Relaxed structures: Pm-3m NdHg(110) on Im-3m W(110)

2 cells of NdHg(110) on 6 of W(110), with [1-10] along [1-1-1]; the film is strained by +1.8% and +1.8% in the plane and −1.7% along its normal. The learned potential PET-MAD placed the film on the substrate, for up to three pairs of terminations. DFT then relaxed up to 6 Å on each side of the interface, with the rest of the substrate held and the rest of the film rigid, and the same atoms of each slab alone.

The interface (10 Hg, 10 Nd and 36 W atoms), relaxed in r2SCAN+rVV10:
56
Lattice="-5.4713 0 0 0 -7.7376 0 0 0 38.4" pbc="T T F"
W -4.559 -6.445 6.852
W -1.823 -6.445 6.852
W -5.47 -3.866 6.852
W -2.735 -3.866 6.852
W -3.647 -1.287 6.852
W -0.911 -1.287 6.852
W -5.47 -7.736 9.003
W -2.734 -7.736 9.003
W -3.646 -5.157 9.003
W -0.911 -5.157 9.003
W -4.558 -2.578 9.003
W -1.823 -2.578 9.003
W -4.559 -6.448 11.231
W -1.824 -6.448 11.231
W -2.736 -3.869 11.231
W 0 -3.869 11.231
W -3.647 -1.29 11.231
W -0.912 -1.29 11.231
W -3.646 -5.156 13.464
W -0.91 -5.159 13.467
W -4.561 -2.58 13.466
W -1.827 -2.584 13.464
W -2.735 0.001 13.459
W 0 0 13.458
W -4.545 -6.441 15.694
W -1.833 -6.44 15.707
W -2.734 -3.87 15.711
W -0.001 -3.87 15.703
W -3.638 -1.299 15.706
W -0.924 -1.296 15.693
W -0.007 -0.007 17.775
W -3.701 -5.168 17.926
W -0.942 -5.192 17.924
W -1.765 -2.571 17.926
W -4.513 -2.539 17.907
W -2.74 -7.735 17.989
Hg -2.55 -5.798 20.467
Nd -5.381 -3.797 20.52
Hg -2.75 -1.811 20.488
Nd -5.356 -7.622 20.569
Nd -2.534 -7.697 23.092
Nd -2.53 -3.834 23.08
Hg -5.209 -1.887 23.222
Hg -5.251 -5.719 23.256
Nd -5.357 -7.676 25.78
Hg -2.621 -5.742 25.78
Nd -5.357 -3.807 25.78
Hg -2.621 -1.873 25.78
Nd -2.623 -7.68 28.484
Nd -2.623 -3.812 28.484
Hg -5.355 -5.736 28.663
Hg -5.355 -1.867 28.663
Hg -2.627 -5.738 31.189
Hg -2.627 -1.869 31.189
Nd -5.361 -7.673 31.313
Nd -5.361 -3.804 31.313

The strained slab of Pm-3m NdHg(110) alone (10 Hg and 10 Nd atoms), relaxed in r2SCAN+rVV10:
20
Lattice="-5.4713 0 0 0 -7.7376 0 0 0 25.6" pbc="T T F"
Nd -5.192 -7.707 7.578
Hg -2.455 -5.773 7.606
Nd -5.192 -3.838 7.578
Hg -2.455 -1.905 7.606
Hg -5.19 -5.772 10.096
Hg -5.189 -1.903 10.096
Nd -2.455 -7.708 10.157
Nd -2.455 -3.84 10.158
Nd -5.195 -7.706 12.79
Hg -2.459 -5.772 12.79
Nd -5.195 -3.838 12.79
Hg -2.459 -1.903 12.79
Nd -2.462 -7.711 15.494
Nd -2.462 -3.842 15.494
Hg -5.193 -5.766 15.673
Hg -5.193 -1.897 15.673
Hg -2.466 -5.769 18.2
Hg -2.466 -1.9 18.2
Nd -5.199 -7.703 18.323
Nd -5.199 -3.835 18.323
